Relaxed structures from a DFT study of these cases:
- (2,4-dimethylpentadienyl)(ethylcyclopentadienyl)ruthenium adsorbed on a full inhibitor layer of acetylacetone (enol) (bound by Hacac → C5H7O2* + ½ H2; 2.5 per nm²) on bare Ru(0001)
- the reaction Ru(EtCp)(dmpd) → C14H19Ru* + H* (by C-H scission; Ru(EtCp)(dmpd) = (2,4-dimethylpentadienyl)(ethylcyclopentadienyl)ruthenium) at a full inhibitor layer of acetylacetone (enol) (bound by Hacac → C5H7O2* + ½ H2; 2.5 per nm²) on bare Ru(0001)
- the reaction [C5H6O2]H* + Ru(EtCp)(dmpd) → [C5H6O2]Ru(EtCp)* + Hdmpd (Ru(EtCp)(dmpd) = (2,4-dimethylpentadienyl)(ethylcyclopentadienyl)ruthenium) at a full inhibitor layer of acetylacetone (enol) (bound by Hacac → C5H7O2* + ½ H2; 2.5 per nm²) on bare Ru(0001)
- (2,4-dimethylpentadienyl)(ethylcyclopentadienyl)ruthenium adsorbed on a full inhibitor layer of acetylacetone (enol) (bound by Hacac → C5H7O2* + ½ H2; 2.5 per nm²), less one molecule per cell, on bare Ru(0001)
- the reaction Ru(EtCp)(dmpd) → C14H19Ru* + H* (by C-H scission; Ru(EtCp)(dmpd) = (2,4-dimethylpentadienyl)(ethylcyclopentadienyl)ruthenium) at a full inhibitor layer of acetylacetone (enol) (bound by Hacac → C5H7O2* + ½ H2; 2.5 per nm²), less one molecule per cell, on bare Ru(0001)
- the reaction [C5H6O2]H* + Ru(EtCp)(dmpd) → [C5H6O2]Ru(EtCp)* + Hdmpd (Ru(EtCp)(dmpd) = (2,4-dimethylpentadienyl)(ethylcyclopentadienyl)ruthenium) at a full inhibitor layer of acetylacetone (enol) (bound by Hacac → C5H7O2* + ½ H2; 2.5 per nm²), less one molecule per cell, on bare Ru(0001)

They can include metastable forms and reference structures, such as a clean host or a free molecule. Learned potentials proposed many of the starting structures, and made any amorphous part.

A slab (C22H29O6Ru101), relaxed in r2SCAN+rVV10 with the first 50 atoms held:
158
Lattice="13.485 0 0 -6.7425 11.6784 0 0 0 27.5" pbc="T T F"
Ru 0 1.557 6
Ru 2.697 1.557 6
Ru 5.394 1.557 6
Ru 8.091 1.557 6
Ru 10.788 1.557 6
Ru -1.349 3.893 6
Ru 1.348 3.893 6
Ru 4.045 3.893 6
Ru 6.742 3.893 6
Ru 9.439 3.893 6
Ru -2.697 6.229 6
Ru 0 6.229 6
Ru 2.697 6.229 6
Ru 5.394 6.229 6
Ru 8.091 6.229 6
Ru -4.046 8.564 6
Ru -1.349 8.564 6
Ru 1.348 8.564 6
Ru 4.045 8.564 6
Ru 6.742 8.564 6
Ru -5.394 10.9 6
Ru -2.697 10.9 6
Ru 0 10.9 6
Ru 2.697 10.9 6
Ru 5.394 10.9 6
Ru 1.348 0.779 8.126
Ru 4.045 0.779 8.126
Ru 6.742 0.779 8.126
Ru 9.439 0.779 8.126
Ru 12.136 0.779 8.126
Ru 0 3.114 8.126
Ru 2.697 3.114 8.126
Ru 5.394 3.114 8.126
Ru 8.091 3.114 8.126
Ru 10.788 3.114 8.126
Ru -1.349 5.45 8.126
Ru 1.348 5.45 8.126
Ru 4.045 5.45 8.126
Ru 6.742 5.45 8.126
Ru 9.439 5.45 8.126
Ru -2.697 7.786 8.126
Ru 0 7.786 8.126
Ru 2.697 7.786 8.126
Ru 5.394 7.786 8.126
Ru 8.091 7.786 8.126
Ru -4.046 10.121 8.126
Ru -1.349 10.121 8.126
Ru 1.348 10.121 8.126
Ru 4.045 10.121 8.126
Ru 6.742 10.121 8.126
Ru -1.345 3.894 10.245
Ru 1.352 3.893 10.238
Ru 5.403 6.226 10.248
Ru 8.088 6.236 10.236
Ru -5.392 10.9 10.247
Ru 0.009 10.909 10.246
Ru 2.707 10.903 10.222
Ru 0.004 1.555 10.252
Ru 2.695 1.554 10.253
Ru 5.39 1.56 10.255
Ru 8.095 1.552 10.263
Ru 10.787 1.553 10.251
Ru 4.045 3.897 10.252
Ru 6.752 3.901 10.253
Ru 9.435 3.896 10.258
Ru -2.713 6.234 10.253
Ru 0.005 6.219 10.258
Ru 2.704 6.226 10.252
Ru -4.054 8.559 10.267
Ru -1.352 8.569 10.256
Ru 1.358 8.567 10.255
Ru 4.04 8.565 10.255
Ru 6.747 8.56 10.26
Ru -2.705 10.903 10.255
Ru 5.379 10.91 10.253
Ru 1.339 0.809 12.294
Ru 4.014 0.808 12.289
Ru 6.692 0.773 12.304
Ru 12.172 0.781 12.289
Ru 0.013 3.091 12.288
Ru 2.701 3.065 12.283
Ru 5.379 3.117 12.28
Ru 8.083 3.116 12.335
Ru 10.839 3.107 12.272
Ru -1.334 5.431 12.274
Ru 6.734 5.431 12.283
Ru 9.47 5.42 12.345
Ru 1.32 5.461 12.338
Ru -2.656 7.781 12.316
Ru -0.008 7.775 12.261
Ru 2.731 7.797 12.33
Ru 5.385 7.783 12.276
Ru -1.362 10.138 12.269
Ru 1.307 10.095 12.322
Ru 4.067 10.125 12.281
Ru 6.691 10.147 12.288
Ru -4.041 10.15 12.325
Ru 4.08 5.408 12.363
Ru 9.502 0.806 12.452
Ru 8.035 7.835 12.464
O 6.792 0.612 14.411
O 2.853 7.577 14.403
C 8.086 8.896 14.382
H 6.6 10.513 14.413
C 1.058 11.42 14.444
C 9.147 0.271 14.546
C 9.427 1.67 14.453
O 8.332 2.579 14.522
C 9.816 5.476 14.503
C 1.21 5.848 14.489
C 2.582 6.302 14.46
C -3.861 6.889 14.492
O -2.809 7.699 14.46
O -4.261 9.725 14.512
C 0.802 10.018 14.459
H 7.526 1.959 14.591
H 11.048 3.114 14.645
C 3.64 5.302 14.575
H 7.44 6.787 14.566
C 8.304 7.481 14.629
H -3.484 9.068 14.594
H 3.255 4.289 14.691
H -0.226 9.752 14.718
H -2.665 5.188 14.809
H 0.502 6.633 14.759
H 9.028 4.875 14.948
H 1.558 9.361 14.881
H 5.269 3.319 15
H 1.017 4.9 14.984
H 6.012 8.951 15.035
C 6.893 9.596 14.98
H 3.166 11.291 14.951
C 10.641 2.221 15.14
H 11.437 1.475 15.153
C 4.914 5.453 15.197
H 6.711 4.297 15.386
C 5.638 4.187 15.556
O 5.424 6.556 15.569
H 7.164 9.975 15.973
H 10.384 2.509 16.166
H 5.484 4.004 16.626
Ru 7.125 7.122 16.625
H 8.398 3.795 16.81
H 9.692 6.28 17.484
H -4.326 8.921 17.552
C 8.52 3.679 17.887
C 8.784 6.732 17.856
C 8.507 8.129 17.891
H 8.367 2.625 18.125
H 9.553 3.929 18.138
C 7.632 6.011 18.356
C 7.163 8.282 18.375
H 6.515 4.215 18.496
H 6.631 9.219 18.462
C 7.543 4.552 18.658
C 6.635 6.992 18.69
H 5.648 6.783 19.078
H 7.724 4.437 19.735
